Relaxed structures from a DFT study of H in place of one Co atom 3.8 Å below the Si-terminated CoSi2(111) surface; H sits at the side of the vacancy

They can include metastable forms, forms that only their symmetry keeps from distorting, and reference structures, such as a clean host or a free molecule. Many lattices were held, and may come from another functional. Learned potentials proposed many of the starting structures, and made any amorphous part.

A slab (15 Co, 1 H and 32 Si atoms), relaxed in rev-vdW-DF2 with the first 12 atoms held:
48
Lattice="7.5604 0 0 -3.7802 6.5475 0 0 0 24.3" pbc="T T F"
Si 0 2.183 5.5
Si 3.78 2.183 5.5
Si -1.89 5.456 5.5
Si 1.89 5.456 5.5
Co 1.89 1.091 6.272
Co 5.67 1.091 6.272
Co 0 4.365 6.272
Co 3.78 4.365 6.272
Si 0 0 7.043
Si 3.78 0 7.043
Si -1.89 3.274 7.043
Si 1.89 3.274 7.043
Si 1.889 1.096 8.562
Si 5.674 1.089 8.556
Si 0.007 4.36 8.563
Si 3.775 4.364 8.561
Co -0.001 0.001 9.361
Co -1.885 3.274 9.357
Co 1.886 3.275 9.406
Co 0.003 6.543 9.357
Si 3.786 2.179 10.126
Si -1.89 5.456 10.113
Si -0.004 2.177 10.164
Si 1.894 5.461 10.163
Si -1.88 3.267 11.657
Si 1.884 3.276 11.718
Si -3.771 6.542 11.657
Si 0.01 6.54 11.657
Co 3.805 2.167 12.438
Co -1.879 5.449 12.424
Co -0.026 2.163 12.509
Co 1.893 5.487 12.508
Si 1.9 1.09 13.183
Si 5.663 1.094 13.212
Si 0.008 4.359 13.214
Si 3.785 4.355 13.182
Si -1.846 5.43 14.747
Si -0.017 2.12 14.817
Si 3.862 2.134 14.758
Si 1.935 5.5 14.817
Co 1.945 1.07 15.467
Co 0.061 4.329 15.524
Co 3.824 4.326 15.467
Si 1.95 3.237 16.112
Si -1.861 3.351 16.192
Si -3.761 6.535 16.16
Si -0.054 6.482 16.192
H 7.031 0.295 17.534

A slab (15 Co, 1 H and 32 Si atoms), relaxed in rev-vdW-DF2 with the first 12 atoms held:
48
Lattice="7.5604 0 0 -3.7802 6.5475 0 0 0 24.3" pbc="T T F"
Si 0 2.183 5.5
Si 3.78 2.183 5.5
Si -1.89 5.456 5.5
Si 1.89 5.456 5.5
Co 1.89 1.091 6.272
Co 5.67 1.091 6.272
Co 0 4.365 6.272
Co 3.78 4.365 6.272
Si 0 0 7.043
Si 3.78 0 7.043
Si -1.89 3.274 7.043
Si 1.89 3.274 7.043
Si 5.683 1.09 8.548
Si 3.775 4.349 8.546
Si -0.01 4.378 8.546
Si 1.881 1.087 8.578
Co 5.667 3.27 9.347
Co 3.8 0.011 9.385
Co 1.867 3.302 9.38
Co 3.759 6.505 9.405
Si -0.01 2.177 10.097
Si 3.766 2.197 10.093
Si -1.864 5.444 10.096
Si 1.87 5.459 10.086
Si -1.874 3.287 11.649
Si 3.893 0.038 11.703
Si 1.8 3.27 11.677
Si -3.652 6.539 11.659
Co -0.055 2.09 12.415
Co 3.712 2.295 12.395
Co -1.743 5.472 12.405
H 2.852 5.498 12.527
Si 1.902 1.097 13.212
Si 5.585 1.15 13.179
Si 0.079 4.332 13.171
Si 3.93 4.377 13.205
Si -0.02 2.166 14.732
Si 3.752 2.197 14.74
Si -1.868 5.474 14.736
Si 1.862 5.452 14.906
Co 5.636 1.078 15.446
Co 3.768 4.397 15.442
Co 1.88 1.096 15.526
Co 0.002 4.346 15.457
Si 5.657 3.273 16.142
Si 0.004 0.023 16.178
Si 3.75 0.005 16.194
Si 1.896 3.258 16.19

A slab (15 Co, 1 H and 32 Si atoms), relaxed in rev-vdW-DF2 with the first 12 atoms held:
48
Lattice="7.5604 0 0 -3.7802 6.5475 0 0 0 24.3" pbc="T T F"
Si 0 2.183 5.5
Si 3.78 2.183 5.5
Si -1.89 5.456 5.5
Si 1.89 5.456 5.5
Co 1.89 1.091 6.272
Co 5.67 1.091 6.272
Co 0 4.365 6.272
Co 3.78 4.365 6.272
Si 0 0 7.043
Si 3.78 0 7.043
Si -1.89 3.274 7.043
Si 1.89 3.274 7.043
Si 3.777 4.365 8.55
Si 1.914 1.106 8.574
Si 5.666 1.086 8.551
Si -0.008 4.357 8.55
Co 0.014 0.009 9.335
Co 1.891 3.309 9.423
Co 5.655 3.263 9.354
Co 0.025 6.526 9.417
Si -0.015 2.181 10.09
Si 3.773 2.174 10.12
Si -1.903 5.441 10.087
Si 1.909 5.469 10.075
Si -0.001 0.008 11.623
Si 1.837 3.225 11.706
Si 5.613 3.238 11.665
H 2.281 5.739 11.723
Si -0.083 6.503 11.7
Co -0.071 2.127 12.418
Co 3.725 2.123 12.44
Co -2.002 5.417 12.415
Si -0.02 4.361 13.141
Si 1.834 1.055 13.239
Si 5.609 1.09 13.237
Si 3.731 4.294 13.227
Si -1.941 5.438 14.75
Si 1.86 5.438 14.72
Si -0.036 2.152 14.753
Si 3.736 2.152 14.775
Co -0.023 4.356 15.413
Co 1.847 1.065 15.543
Co 5.636 1.055 15.502
Co 3.728 4.345 15.495
Si 1.835 3.251 16.189
Si 5.647 3.261 16.162
Si -0.046 6.513 16.191
Si 3.751 6.526 16.22
